Relaxed structures: Ti5Al2CN2

One point defect at a time was put into Ti5Al2CN2: N vacancy; Ti vacancy (next to 3 N). The perfect cell has 40 atoms. Its lattice was held, and the atoms relaxed.

A neutral N vacancy in Ti5Al2CN2 (R-3m), 40-atom cell, relaxed in r2SCAN:
{"group": "R3m", "cell": {"a": 6.033, "c": 48.157}, "sites": [["Al", "3a", 0, 0, 0.4044], ["Al", "3a", 0, 0, 0.5954], ["Al", "9b", 0.0004, 0.5002, 0.4048], ["Al", "9b", 0.1668, 0.3336, 0.9285], ["C", "3a", 0, 0, 0], ["C", "9b", 0.0002, 0.5001, 0.9999], ["N", "3a", 0, 0, 0.8592], ["N", "9b", 0.001, 0.5005, 0.1412], ["N", "9b", 0.0013, 0.5007, 0.8589], ["Ti", "3a", 0, 0, 0.2151], ["Ti", "3a", 0, 0, 0.3092], ["Ti", "3a", 0, 0, 0.4995], ["Ti", "3a", 0, 0, 0.6905], ["Ti", "3a", 0, 0, 0.7853], ["Ti", "9b", 0.0001, 0.5001, 0.6906], ["Ti", "9b", 0.0019, 0.501, 0.2157], ["Ti", "9b", 0.0096, 0.5048, 0.5008], ["Ti", "9b", 0.1668, 0.3336, 0.6426], ["Ti", "9b", 0.1714, 0.3428, 0.1173]]}

A neutral N vacancy in Ti5Al2CN2 (R-3m), 40-atom cell, relaxed in PBEsol:
{"group": "R3m", "cell": {"a": 6.008, "c": 47.777}, "sites": [["Al", "3a", 0, 0, 0.4045], ["Al", "3a", 0, 0, 0.5954], ["Al", "9b", 0.0001, 0.5001, 0.4048], ["Al", "9b", 0.1668, 0.3337, 0.9285], ["C", "3a", 0, 0, 0], ["C", "9b", 0.0002, 0.5001, 0.9999], ["N", "3a", 0, 0, 0.8593], ["N", "9b", 0.0009, 0.5005, 0.1411], ["N", "9b", 0.0017, 0.5009, 0.8589], ["Ti", "3a", 0, 0, 0.2148], ["Ti", "3a", 0, 0, 0.3092], ["Ti", "3a", 0, 0, 0.4994], ["Ti", "3a", 0, 0, 0.6904], ["Ti", "3a", 0, 0, 0.7855], ["Ti", "9b", 0.0001, 0.5001, 0.6906], ["Ti", "9b", 0.0022, 0.5011, 0.2154], ["Ti", "9b", 0.0103, 0.5052, 0.5009], ["Ti", "9b", 0.1668, 0.3336, 0.6426], ["Ti", "9b", 0.1708, 0.3415, 0.1176]]}

A neutral Ti vacancy (next to 3 N) in Ti5Al2CN2 (R-3m), 40-atom cell, relaxed in r2SCAN:
{"group": "R3m", "cell": {"a": 6.033, "c": 48.157}, "sites": [["Al", "3a", 0, 0, 0.0944], ["Al", "3a", 0, 0, 0.905], ["Al", "9b", 0.001, 0.5005, 0.905], ["Al", "9b", 0.168, 0.3361, 0.428], ["C", "3a", 0, 0, 0.5002], ["C", "9b", 0.1669, 0.3338, 0.8334], ["N", "3a", 0, 0, 0.3599], ["N", "3a", 0, 0, 0.6415], ["N", "9b", 0.1676, 0.3353, 0.9744], ["N", "9b", 0.1722, 0.3444, 0.6919], ["Ti", "3a", 0, 0, 0.1909], ["Ti", "3a", 0, 0, 0.2851], ["Ti", "3a", 0, 0, 0.8096], ["Ti", "3a", 0, 0, 0.9983], ["Ti", "9b", 0.0001, 0.5001, 0.1909], ["Ti", "9b", 0.0007, 0.5003, 0.2851], ["Ti", "9b", 0.0061, 0.503, 0.7143], ["Ti", "9b", 0.1669, 0.3338, 0.1428], ["Ti", "9b", 0.1696, 0.3392, 0.3342]]}

A neutral Ti vacancy (next to 3 N) in Ti5Al2CN2 (R-3m), 40-atom cell, relaxed in PBEsol:
{"group": "R3m", "cell": {"a": 6.008, "c": 47.777}, "sites": [["Al", "3a", 0, 0, 0.0943], ["Al", "3a", 0, 0, 0.905], ["Al", "9b", 0.001, 0.5005, 0.9051], ["Al", "9b", 0.1683, 0.3366, 0.4279], ["C", "3a", 0, 0, 0.5002], ["C", "9b", 0.1669, 0.3337, 0.8334], ["N", "3a", 0, 0, 0.3599], ["N", "3a", 0, 0, 0.6415], ["N", "9b", 0.1674, 0.3349, 0.9744], ["N", "9b", 0.171, 0.342, 0.6921], ["Ti", "3a", 0, 0, 0.1909], ["Ti", "3a", 0, 0, 0.2854], ["Ti", "3a", 0, 0, 0.8095], ["Ti", "3a", 0, 0, 0.9984], ["Ti", "9b", 0.0001, 0.5001, 0.1908], ["Ti", "9b", 0.0005, 0.5003, 0.2854], ["Ti", "9b", 0.0063, 0.5031, 0.7139], ["Ti", "9b", 0.1668, 0.3337, 0.1428], ["Ti", "9b", 0.1694, 0.3389, 0.3342]]}
